Relaxed structures: amorphous SiO2/HfO2 with an oxide layer of 75% Tb and 25% W

Each slab has the added oxide between SiO2 below and HfO2 above. Learned potentials melted, quenched and relaxed it. DFT then relaxed only its middle, for up to 12 steps.

A slab (Hf24O111Si24Tb6W2), relaxed in r2SCAN:
167
Lattice="10.5 0 0 0 10.5 0 0 0 30" pbc="T T F"
O 2.996 5.014 5.254
O 5.246 6.572 5.595
O 5.366 3.873 5.655
Si 4.455 5.193 5.957
O 0.257 4.085 6.218
O 7.318 8.254 6.189
Si 1.819 4.564 6.322
O 7.016 1.911 6.394
O 10.146 8.079 6.543
Si 5.887 7.631 6.68
O 3.101 0.407 6.775
O 2.465 3.141 6.843
Si 5.922 2.995 6.915
O 4.772 8.794 6.932
O 1.563 6.036 6.985
Si 8.675 8.676 7.027
O 8.685 10.321 7.076
Si 8.118 1.306 7.428
Si 0.922 7.451 7.424
O 2.119 8.527 7.361
Si 3.167 1.871 7.523
O 9.255 2.443 7.539
Si 3.418 9.474 7.508
O 4.248 5.209 7.615
O 4.739 2.2 7.671
Si 10.026 3.853 7.672
O 6.521 4.073 8.006
O 9.201 5.213 8.072
O 6.17 6.789 8.053
Si 5.619 5.339 8.525
O 8.483 7.932 8.453
O 7.323 1.287 8.842
O 0.644 3.569 8.826
O 0.328 7.123 8.918
O 2.486 1.594 8.979
Si 9.276 6.598 8.971
O 3.622 9.763 9.111
Si 2.505 0.243 9.88
O 5.303 5.376 10.089
O 1.083 9.988 10.081
Si 1.387 3.967 10.233
O 2.724 4.962 10.178
O 9.023 10.413 10.15
Si 7.531 0.584 10.304
O 8.731 6.416 10.491
O 6.391 9.973 10.556
Si 10.257 9.919 11.02
O 1.742 2.675 11.08
O 0.288 4.801 11.094
Si 4.005 5.487 11.076
O 3.226 0.352 11.302
O 7.618 1.603 11.548
O 9.898 8.478 11.655
Tb 4.788 9.318 11.656
O 3.921 6.944 11.828
Si 9.013 7.14 11.923
O 10.476 0.424 12.316
Tb 3.41 2.364 12.325
O 4.261 4.448 12.328
O 7.555 7.393 12.632
Si 0.242 4.865 12.706
O 9.895 6.239 12.953
O 4.84 0.827 13.133
Tb 8.613 1.912 13.385
O 9.937 3.634 13.411
O 1.697 4.713 13.431
O 6.202 9.36 13.615
Si 0.833 0.56 13.729
O 1.879 1.811 13.737
Tb 3.633 5.87 14.034
Si 6.888 7.889 14.05
O 1.571 9.683 14.113
Si 5.72 0.274 14.324
O 5.587 7.072 14.56
O 10.194 1.114 14.709
O 6.978 1.224 14.815
Hf 0.846 3.171 15.127
O 2.697 7.543 15.108
O 8.058 8.223 15.084
Si 1.703 8.781 15.477
O 4.989 0.099 15.763
O 1.264 4.93 15.95
O 9.464 3.222 15.989
O 0.237 8.389 16.007
O 4.275 5.364 16.323
O 1.881 2.039 16.375
O 8.561 5.838 16.554
O 2.614 9.559 16.601
Tb 4.406 7.661 16.72
O 4.55 2.684 16.76
Hf 8.991 7.829 16.808
Hf 6.432 1.491 16.882
O 7.044 3.444 16.932
Hf 3.266 0.911 17.1
W 8.652 4.208 17.262
O 6.664 7.869 17.305
Si 4.242 4.158 17.419
Hf 1.365 5.688 17.753
O 7.88 0.899 17.991
O 2.734 4.105 18.127
O 5.138 0.622 18.174
O 10.397 4.148 18.155
O 10.345 6.98 18.224
O 2.765 7.069 18.197
O 8.537 8.555 18.705
O 5.017 4.383 18.837
O 4.79 8.259 18.912
O 2.838 0.879 19.079
O 8.225 4.311 19.107
W 6.629 8.198 19.137
O 10.321 0.781 19.303
O 1.363 5.449 19.921
Hf 8.372 0.767 19.974
O 6.767 6.705 20.014
Hf 4.93 0.771 20.123
Hf 3.103 7.818 20.129
Hf 10.04 7.872 20.076
O 1.326 8.782 20.12
O 6.621 9.807 20.104
O 6.597 1.952 20.178
Hf 2.977 4.211 20.192
Hf 10.16 4.196 20.18
Hf 1.351 0.841 20.377
Tb 6.482 4.122 20.448
O 1.34 2.87 20.465
O 9.154 2.542 20.841
O 4.129 2.591 20.816
O 3.865 5.998 20.796
O 9.478 6.041 20.816
O 3.913 9.592 20.837
O 9.251 9.557 20.867
O 2.595 0.796 22.437
O 7.845 0.796 22.426
O 2.596 4.275 22.436
O 7.846 4.274 22.428
O 2.608 7.785 22.432
O 7.859 7.785 22.423
O 5.123 0.787 22.632
O 10.376 0.787 22.633
O 5.125 4.28 22.632
O 10.376 4.28 22.633
O 5.135 7.784 22.62
O 10.386 7.783 22.623
Hf 4.007 2.534 22.923
Hf 9.259 2.533 22.916
Hf 4.02 6.033 22.914
Hf 9.272 6.031 22.91
Hf 4.019 9.534 22.916
Hf 9.272 9.534 22.908
Hf 1.349 0.784 24.024
Hf 6.602 0.785 24.015
Hf 1.351 4.28 24.023
Hf 6.603 4.28 24.016
Hf 1.357 7.782 24.017
Hf 6.609 7.783 24.008
O 0.202 2.533 24.446
O 2.645 2.535 24.405
O 5.454 2.534 24.445
O 7.896 2.534 24.395
O 0.212 6.036 24.441
O 2.654 6.032 24.387
O 5.464 6.038 24.436
O 7.904 6.032 24.378
O 0.212 9.53 24.439
O 2.653 9.536 24.388
O 5.465 9.531 24.438
O 7.904 9.536 24.377

A slab (Hf24O111Si24Tb6W2), relaxed in r2SCAN:
167
Lattice="10.5 0 0 0 10.5 0 0 0 30" pbc="T T F"
O 10.183 8.895 5.455
O 0.717 1.18 5.678
O 9.416 6.224 5.726
O 10.373 3.712 5.803
O 7.665 4.291 6.075
Si 0.645 10.102 6.15
O 4.187 0.811 6.173
O 5.076 3.48 6.218
Si 9.2 7.764 6.221
O 7.568 8.087 6.274
O 2.205 9.547 6.306
O 2.51 2.918 6.354
Si 9.216 4.729 6.379
Si 0.905 2.618 6.48
O 4.89 8.663 6.628
Si 3.995 2.358 6.746
Si 6.223 4.49 6.823
O 5.842 6.102 6.785
Si 3.746 9.859 6.846
Si 6.169 7.696 7.083
O 10.27 10.38 7.483
O 9.73 7.758 7.755
O 9.373 4.705 8.01
O 0.59 2.769 8.1
O 4.166 2.169 8.367
O 6.368 3.982 8.351
Si 9.988 9.17 8.497
O 3.679 10.112 8.466
O 6.127 0.39 8.648
O 6.428 7.874 8.707
Si 10.389 3.931 9.022
Si 4.596 0.791 9.129
O 0.977 9.071 9.117
O 8.571 9.499 9.174
O 3.47 7.843 9.587
Si 7.4 0.018 9.691
O 0.911 4.98 9.675
Si 5.093 7.508 9.809
Si 6.069 4.511 9.856
O 5.277 5.923 9.872
O 7.987 1.471 10.121
Si 2.009 8.352 10.192
O 9.858 3.148 10.278
O 5.035 3.534 10.555
O 4.616 1.01 10.726
O 7.477 4.623 10.672
O 1.382 7.06 10.965
Si 9.195 1.933 11.083
O 7.086 9.873 11.148
Si 0.824 5.579 11.171
O 10.207 0.72 11.333
O 5.274 8.174 11.281
O 1.911 9.522 11.326
Si 4.719 2.398 11.655
O 9.75 5.511 11.773
Si 8.402 4.476 11.993
Si 0.435 9.891 11.977
O 9.933 8.661 12.124
O 3.178 2.579 12.162
Si 6.128 9.18 12.217
O 1.705 4.795 12.264
O 8.755 2.89 12.367
O 5.784 2.606 12.833
Si 2.399 3.611 13.13
O 5.396 10.33 13.108
O 7.727 5.131 13.291
O 6.808 8.228 13.404
O 0.916 10.449 13.428
Tb 8.992 7.19 13.464
O 1.384 2.824 14.106
O 3.487 4.198 14.21
O 7.677 0.42 14.388
O 5.27 6.186 14.402
Si 6.027 0.379 14.533
Tb 6.19 3.904 14.623
O 2.027 8.182 14.678
O 10.105 6.091 14.996
O 9.687 8.944 14.965
W 1.339 9.745 15.062
W 5.97 7.618 15.214
O 5.349 1.65 15.271
Si 8.871 10.378 15.415
O 2.72 0.272 15.479
O 10.126 0.911 15.495
Tb 10.157 3.263 15.51
O 5.635 9.554 15.488
Tb 3.197 2.479 15.753
Tb 3.099 5.882 15.849
O 7.551 7.148 15.777
O 8.039 3.871 16.073
O 1.68 3.967 16.517
O 4.553 4.263 16.524
O 4.719 7.474 16.543
Hf 10.225 7.325 16.553
O 8.107 10.047 16.744
O 0.894 9.235 16.834
O 1.444 6.652 17.173
Tb 4.806 9.861 17.703
O 10.01 3.207 17.888
O 2.915 0.89 18.119
Hf 8.148 4.291 18.086
O 9.761 5.759 18.071
O 9.327 8.195 18.142
O 6.403 3.273 18.222
Hf 1.05 4.68 18.305
O 6.657 5.817 18.265
O 6.47 0.645 18.366
O 3.058 5.434 18.446
Hf 4.982 4.699 18.465
O 10.047 0.358 18.605
O 6.314 8.617 18.652
Hf 8.089 9.815 18.734
Hf 1.419 9.893 18.706
O 3.234 8.709 18.776
O 1.367 3.12 19.62
Hf 10.018 1.982 19.74
Hf 6.442 1.954 19.8
O 8.313 3.092 19.774
O 4.526 3.263 19.814
Hf 2.785 7.043 19.761
Hf 9.81 7.147 19.83
Hf 3.059 1.906 19.9
Hf 6.673 7.12 19.861
O 1.035 8.33 19.887
O 1.096 5.836 20.183
O 4.755 6.227 20.181
O 1.357 0.641 20.345
O 4.69 0.691 20.331
O 8.167 0.677 20.329
O 8.258 5.804 20.275
O 8.256 8.403 20.325
O 2.962 1.813 21.954
O 6.461 1.81 21.955
O 9.967 1.815 21.956
O 2.96 7.063 21.953
O 6.464 7.059 21.951
O 9.972 7.065 21.954
O 6.46 4.533 22.148
O 9.962 4.536 22.147
O 6.462 9.783 22.148
O 2.958 4.535 22.151
O 2.963 9.786 22.154
O 9.964 9.786 22.153
Hf 1.213 0.401 22.44
Hf 4.711 0.399 22.439
Hf 8.211 0.397 22.44
Hf 4.709 5.647 22.433
Hf 8.21 5.648 22.435
Hf 1.21 5.652 22.437
Hf 2.958 3.062 23.54
Hf 6.458 3.061 23.539
Hf 9.961 3.064 23.54
Hf 2.962 8.311 23.54
Hf 6.462 8.309 23.537
Hf 9.964 8.313 23.541
O 1.211 1.771 23.913
O 4.71 1.766 23.913
O 8.207 1.766 23.911
O 1.211 7.019 23.913
O 4.713 7.014 23.906
O 8.212 7.016 23.906
O 1.207 4.213 23.966
O 4.71 4.207 23.961
O 8.21 4.208 23.962
O 1.213 9.461 23.97
O 4.713 9.456 23.964
O 8.21 9.458 23.965

A slab (Hf24O111Si24Tb6W2), relaxed in r2SCAN:
167
Lattice="10.5 0 0 0 10.5 0 0 0 30" pbc="T T F"
O 1.71 0.561 5.385
O 2.025 3.406 5.513
O 8.828 3.955 5.824
O 2.77 6.049 5.775
O 9.518 6.581 5.765
O 4.935 7.755 5.888
O 2.35 8.626 5.893
O 10.242 9.147 5.859
Si 1.447 2 6.106
O 10.325 1.927 6.229
Si 1.227 9.735 6.228
O 7.623 1.511 6.333
Si 3.375 7.465 6.343
O 7.717 8.217 6.439
Si 2.111 4.739 6.489
Si 9.323 7.994 6.547
Si 8.882 2.516 6.601
Si 9.522 5.212 6.607
Si 6.15 8.318 6.859
O 0.576 4.932 6.987
O 5.924 9.937 6.952
Si 6.875 0.625 7.5
O 2.175 1.933 7.563
O 3.033 4.495 7.784
O 1.116 10.161 7.818
O 8.635 5.38 7.975
O 3.365 7.484 7.969
O 9.944 7.774 8.053
O 8.842 2.826 8.198
O 5.944 7.46 8.239
O 8.086 10.448 8.345
O 5.98 1.523 8.492
Si 1.67 0.915 8.716
Si 8.258 4.146 8.95
Si 4.543 7.228 9.058
O 6.67 3.954 9.173
O 0.165 1.344 9.282
Si 3.396 4.449 9.335
Si 9.262 0.491 9.463
Si 5.774 2.674 9.617
O 4.382 5.697 9.601
O 4.237 3.114 9.7
Si 9.766 8.048 9.655
O 2.721 0.721 9.924
O 9.793 9.602 10.032
O 2.043 4.375 10.247
O 9.17 4.397 10.208
O 8.393 7.435 10.237
O 4.319 8.097 10.343
O 8.434 1.241 10.629
O 0.47 7.473 10.573
O 6.18 2.322 11.181
Si 3.098 0.122 11.421
O 2.114 9.316 11.521
O 4.69 10.165 11.531
Si 1.689 4.904 11.737
Si 7.662 1.962 11.818
Si 9.053 4.648 11.776
O 2.317 6.445 11.773
Si 7.925 7.389 11.807
Si 1.434 7.881 11.823
O 6.426 7.976 11.839
Si 4.942 8.563 11.767
O 7.932 5.758 12.134
O 0.106 4.929 12.183
O 8.45 3.273 12.34
O 3.037 1.091 12.708
O 2.523 4.202 12.917
O 8.848 8.04 12.902
O 4.09 8.127 13.062
O 7.48 1.172 13.203
O 1.09 7.823 13.402
Tb 4.166 2.867 13.569
Tb 3.038 6.348 13.998
O 4.88 5.122 14.065
O 6.073 9.623 14.29
Si 7.595 1.929 14.657
O 6.455 3.137 14.697
Tb 9.855 7.333 14.698
Tb 3.869 9.785 14.762
O 9.042 2.626 14.908
O 8.608 5.293 14.864
O 0.67 5.444 15.118
Hf 6.565 5.365 15.074
O 3.885 1.874 15.466
W 10.079 4.062 15.638
O 6.683 7.389 15.616
O 3.388 7.695 15.599
O 8.746 9.116 15.691
O 7.144 0.923 15.82
W 6.858 9.216 15.828
O 0.956 2.938 15.861
O 2.474 9.97 16.437
O 5.248 9.689 16.734
O 6.001 4.799 16.835
O 0.498 7.908 16.752
Tb 5.551 2.499 16.888
Tb 2.041 1.458 17.102
Hf 2.386 8.178 17.236
O 9.46 4.264 17.273
Hf 9.428 8.934 17.726
O 7.434 9.479 17.808
O 0.21 0.127 17.87
O 8.792 7.045 18.039
O 4.11 1.087 18.307
O 3.935 6.808 18.264
O 6.974 1.664 18.444
O 4.369 3.555 18.657
Hf 5.235 5.279 18.722
Hf 5.789 10.44 18.708
O 1.064 2.294 19.006
Hf 8.835 5.35 19.042
O 0.492 5.43 19.177
O 7.034 4.368 19.323
O 2.122 8.502 19.262
O 10.054 8.998 19.715
Hf 0.401 0.392 19.831
O 5.09 9.169 19.943
Hf 3.752 2.165 20.16
Hf 7.612 2.463 20.164
O 9.259 3.631 20.22
Hf 0.534 7.268 20.198
Hf 3.883 7.646 20.188
Hf 0.8 3.776 20.316
O 5.322 6.208 20.49
O 9.151 1.053 20.565
O 5.69 1.382 20.59
O 2.278 0.783 20.659
O 2.679 3.724 20.68
O 9.254 6.384 20.706
O 2.264 6.452 20.776
O 0.468 2.334 22.297
O 3.975 2.33 22.303
O 7.475 2.337 22.308
O 0.474 7.58 22.293
O 3.983 7.578 22.298
O 7.49 7.585 22.302
O 0.479 5.052 22.494
O 3.98 5.051 22.499
O 7.479 5.058 22.505
O 0.476 10.306 22.487
O 3.982 10.303 22.49
O 7.48 10.307 22.497
Hf 2.228 0.918 22.776
Hf 5.73 0.922 22.788
Hf 9.228 0.926 22.782
Hf 2.229 6.165 22.78
Hf 5.73 6.169 22.787
Hf 9.232 6.173 22.784
Hf 0.475 3.581 23.886
Hf 3.975 3.58 23.89
Hf 7.477 3.587 23.895
Hf 0.48 8.834 23.877
Hf 3.981 8.832 23.881
Hf 7.485 8.835 23.887
O 2.229 7.537 24.246
O 2.22 2.284 24.251
O 5.723 2.288 24.264
O 9.228 2.292 24.26
O 2.227 4.728 24.314
O 5.724 4.731 24.319
O 9.229 4.735 24.315
O 5.735 7.538 24.257
O 9.239 7.541 24.259
O 2.231 9.979 24.301
O 5.73 9.979 24.311
O 9.233 9.985 24.308

A slab (Hf24O111Si24Tb6W2), relaxed in r2SCAN:
167
Lattice="10.5 0 0 0 10.5 0 0 0 30" pbc="T T F"
O 8.546 9.016 5.355
O 9.991 1.163 5.552
O 8.214 6.169 5.585
O 1.482 3.083 5.981
O 9.409 3.753 5.998
Si 7.879 7.685 6.119
Si 9.007 10.452 6.107
O 6.736 4.058 6.181
O 7.59 0.715 6.324
Si 10.462 2.546 6.341
O 2.165 5.665 6.264
O 6.249 7.796 6.274
Si 8.198 4.75 6.428
O 4.088 3.887 6.601
O 3.49 7.952 6.568
Si 2.477 4.132 6.749
O 5.176 10.099 6.79
Si 4.969 8.501 7.012
Si 5.566 3.624 7.23
Si 2.273 7.023 7.162
O 0.841 7.789 7.212
Si 6.334 0.602 7.342
O 9.816 9.944 7.432
O 5.664 2.043 7.542
O 8.616 7.689 7.557
O 10.492 2.224 7.924
Si 10.016 8.405 7.933
O 8.33 4.993 8.045
O 2.137 4.033 8.334
O 5.89 4.426 8.629
O 4.992 8.235 8.601
O 6.987 0.029 8.707
O 2.608 6.528 8.687
Si 7.31 4.896 9.309
Si 0.416 1.766 9.434
O 0.965 0.215 9.512
Si 2.409 5.14 9.48
O 10.18 8.18 9.512
O 4.042 1.278 9.754
Si 4.504 8.543 10.098
O 1.628 2.52 10.246
O 7.6 3.583 10.224
O 2.952 9.045 10.229
O 9.574 1.878 10.341
O 7.185 6.181 10.288
Si 6.959 10.335 10.298
O 3.641 4.609 10.371
O 1.264 5.476 10.549
O 8.399 9.692 10.728
Si 1.752 9.984 10.729
Si 3.063 1.86 10.774
O 5.662 9.49 10.76
Si 9.665 8.712 10.938
O 9.325 5.298 11.017
O 4.467 7.196 10.992
Si 8.236 2.405 11.075
O 7.021 1.232 11.152
O 0.584 9.236 11.622
Si 0.232 5.091 11.705
Si 8.078 6.309 11.689
O 2.408 0.585 11.78
Si 3.86 4.369 11.946
O 9.11 7.598 11.939
O 3.71 2.731 12.098
O 5.235 5.113 12.37
Si 5.219 6.758 12.357
O 0.628 3.686 12.479
O 6.717 7.369 12.452
O 8.372 2.554 12.672
O 2.779 5.062 12.938
O 8.061 5.451 13.071
O 0.394 6.016 13.096
O 5.398 0.275 13.405
Hf 6.872 1.622 13.631
O 4.447 7.467 13.599
Tb 3.366 0.866 13.927
Tb 2.16 7.332 13.919
W 1.387 4.21 14.163
Tb 6.389 8.848 14.256
Hf 9.157 6.148 14.507
O 2.232 2.739 14.671
O 5.963 3.046 14.678
O 0.044 7.829 14.894
O 2.717 9.334 14.889
O 7.612 0.431 14.969
O 10.213 4.184 14.979
O 1.994 5.565 15.221
O 8.044 7.768 15.298
O 7.46 5.32 15.542
Si 6.724 3.928 15.825
O 4.227 0.779 16.008
O 5.354 8.376 16.211
O 7.961 2.953 16.297
O 9.509 9.889 16.498
O 9.729 6.126 16.57
W 9.794 8.123 16.586
Hf 3.773 9.498 16.569
Hf 8.396 1.034 16.937
O 5.65 4.353 16.973
Hf 9.75 4.148 17.133
Tb 6.595 6.737 17.159
O 10.12 2.093 17.403
Tb 4.737 2.357 17.539
O 0.854 8.159 17.5
O 6.482 0.984 17.764
O 8.425 7.825 17.911
O 2.821 1.667 18.276
O 0.779 4.233 18.351
O 8.398 4.469 18.534
O 3.318 9.309 18.498
O 8.562 0.497 18.932
Hf 1.085 2.383 18.994
O 5.878 7.32 19.269
Hf 1.458 8.617 19.401
O 0.977 0.247 19.459
O 4.975 1.888 19.692
Hf 6.593 0.695 19.819
O 2.644 7.062 19.852
Hf 3.359 0.737 20.146
Tb 8.143 7.665 20.127
O 10.152 8.709 20.231
Hf 4.313 8.024 20.318
O 5.108 9.895 20.328
O 10.047 2.379 20.365
Hf 8.609 3.868 20.389
Hf 9.708 0.244 20.505
O 2.268 2.272 20.794
O 7.424 2.346 20.794
O 7.849 5.688 20.897
O 2.619 9.405 20.922
O 7.732 9.686 20.873
O 3.721 0.629 22.477
O 8.973 0.632 22.486
O 3.72 4.133 22.479
O 8.97 4.135 22.486
O 3.721 7.632 22.477
O 8.972 7.631 22.484
O 1.193 0.637 22.677
O 6.445 0.639 22.676
O 1.192 4.136 22.674
O 6.444 4.138 22.677
O 1.194 7.635 22.676
O 6.446 7.638 22.678
Hf 2.307 2.387 22.961
Hf 7.559 2.387 22.968
Hf 2.308 5.886 22.962
Hf 7.56 5.887 22.97
Hf 2.309 9.386 22.962
Hf 7.561 9.387 22.969
Hf 4.972 0.635 24.062
Hf 10.225 0.636 24.069
Hf 4.972 4.136 24.063
Hf 10.225 4.136 24.068
Hf 4.972 7.636 24.064
Hf 10.225 7.635 24.068
O 3.678 2.384 24.432
O 8.929 2.388 24.441
O 3.679 5.888 24.433
O 8.93 5.888 24.444
O 3.679 9.384 24.435
O 8.931 9.383 24.443
O 0.871 2.387 24.49
O 6.119 2.386 24.49
O 0.872 5.885 24.488
O 6.119 5.886 24.491
O 0.871 9.387 24.488
O 6.119 9.389 24.49

A slab (Hf24O111Si24Tb6W2), relaxed in r2SCAN:
167
Lattice="10.5 0 0 0 10.5 0 0 0 30" pbc="T T F"
O 1.194 2.421 5.332
O 9.444 0.815 5.692
O 1.853 4.984 5.715
O 3.773 2.955 5.758
O 1.628 7.661 5.81
O 3.962 6.274 6.036
O 5.391 8.342 5.966
O 7.312 9.922 5.991
O 5.031 0.62 6.106
Si 2.246 3.444 6.05
O 1.341 10.381 6.111
Si 0.433 1.247 6.154
O 9.752 8.802 6.281
Si 2.404 6.354 6.405
O 6.418 5.698 6.537
Si 0.856 8.887 6.549
Si 8.786 10.09 6.544
Si 5.823 9.786 6.58
Si 4.861 2.137 6.665
O 6.269 3.005 6.677
Si 5.295 6.881 6.68
Si 6.443 4.4 7.529
O 2.088 3.343 7.649
O 0.125 1.775 7.658
O 2.34 6.485 8.034
O 1.108 8.76 8.146
O 4.353 1.982 8.216
O 5.719 9.681 8.209
O 8.699 10.322 8.159
O 5.27 7.155 8.282
O 5.158 4.375 8.525
Si 0.986 2.712 8.638
O 7.704 4.504 8.56
Si 1.553 7.498 9.048
Si 5.941 8.342 9.137
O 0.121 3.906 9.285
O 7.606 8.252 9.284
Si 4.665 3.07 9.372
Si 8.509 9.584 9.561
O 0.603 6.515 9.816
O 1.148 1.609 9.878
Si 7.679 4.956 10.127
O 10.034 9.694 10.155
O 5.776 2.284 10.263
Si 0.005 5.13 10.34
O 2.383 8.215 10.314
O 6.398 5.84 10.443
O 3.59 3.651 10.451
O 9.019 5.697 10.519
O 5.264 8.166 10.576
O 7.627 10.342 10.709
Si 0.354 0.494 10.78
O 7.72 3.691 11.121
Si 5.576 6.806 11.459
Si 6.482 2.815 11.621
O 9.687 1.178 11.74
O 0.636 4.567 11.685
Si 2.443 9.002 11.736
O 1.476 10.308 11.689
O 4.214 5.935 11.779
Si 3.98 4.332 11.915
Si 8.211 0.487 12.06
O 3.857 9.612 12.37
O 7.216 1.695 12.519
O 5.359 3.628 12.451
O 6.434 7.223 12.704
O 2.826 3.948 12.964
Si 1.205 4.2 13.144
O 2.159 8.235 13.193
O 8.394 10.157 13.422
O 0.696 2.76 13.742
Si 3.45 9.062 13.894
O 5.692 0.221 14.11
O 0.936 5.383 14.158
Tb 6.84 8.603 14.241
Tb 9.26 1.736 14.501
O 8.478 3.916 14.489
O 4.569 8.199 14.678
O 3.023 10.157 15.045
Tb 2.043 1.722 15.201
O 7.807 6.749 15.251
O 4.484 2.339 15.577
W 5.745 0.92 15.718
O 0.189 1.061 15.809
W 8.297 5.125 15.769
O 3.9 5.308 15.878
O 7.353 1.618 16.097
Tb 1.721 5.677 16.074
O 6.468 9.609 16.283
O 9.847 5.25 16.577
Tb 4.233 8.834 16.83
O 2.088 3.515 16.851
O 7.02 4.455 16.901
Hf 4.109 3.826 16.98
O 2.326 7.54 17.092
O 4.814 0.479 17.305
Tb 6.956 0.136 18.529
O 5.361 2.844 18.536
O 3.319 4.999 18.585
O 8.25 8.834 18.74
O 5.621 8.784 18.794
O 3.045 9.406 18.792
O 2.959 2.084 18.868
Hf 6.878 4.087 18.935
O 0.8 5.75 18.903
O 5.721 5.855 18.917
O 0.513 9.28 18.904
O 0.47 2.07 18.954
Hf 1.756 7.664 18.952
Hf 1.726 3.791 19.126
O 8.294 5.593 19.231
Hf 1.783 0.457 19.345
O 8.167 2.69 19.301
Hf 7.072 7.346 19.446
O 8.472 0.356 20.317
Hf 4.383 2.184 20.334
Hf 4.297 5.572 20.341
O 3.26 7.338 20.28
Hf 9.553 9.178 20.346
Hf 9.618 2.018 20.414
Hf 9.873 5.859 20.412
Hf 4.395 9.212 20.38
O 5.676 0.46 20.535
O 3.069 3.858 20.735
O 3.171 0.444 20.793
O 0.2 3.954 20.769
O 5.78 3.954 20.825
O 0.535 7.503 20.822
O 0.464 0.394 20.915
O 8.511 7.465 20.87
O 5.724 7.487 20.954
O 4.564 2.196 22.518
O 9.814 2.197 22.517
O 4.563 5.699 22.517
O 9.813 5.699 22.515
O 4.563 9.196 22.516
O 9.813 9.199 22.515
O 1.842 2.19 22.713
O 7.092 2.191 22.714
O 1.842 5.689 22.712
O 7.092 5.689 22.715
O 1.841 9.19 22.712
O 7.091 9.19 22.712
Hf 0.728 0.44 23.001
Hf 5.978 0.439 23
Hf 0.729 3.94 23.001
Hf 5.979 3.941 23.002
Hf 0.729 7.44 22.999
Hf 5.979 7.44 23.001
Hf 3.314 2.189 24.103
Hf 8.565 2.19 24.102
Hf 3.314 5.689 24.102
Hf 8.565 5.69 24.101
Hf 3.315 9.188 24.101
Hf 8.565 9.19 24.101
O 2.17 0.439 24.527
O 4.61 0.442 24.473
O 7.42 0.44 24.525
O 9.86 0.445 24.474
O 2.169 3.939 24.527
O 4.609 3.944 24.474
O 7.419 3.94 24.529
O 9.86 3.945 24.471
O 2.169 7.438 24.525
O 4.61 7.444 24.474
O 7.42 7.44 24.526
O 9.86 7.445 24.472
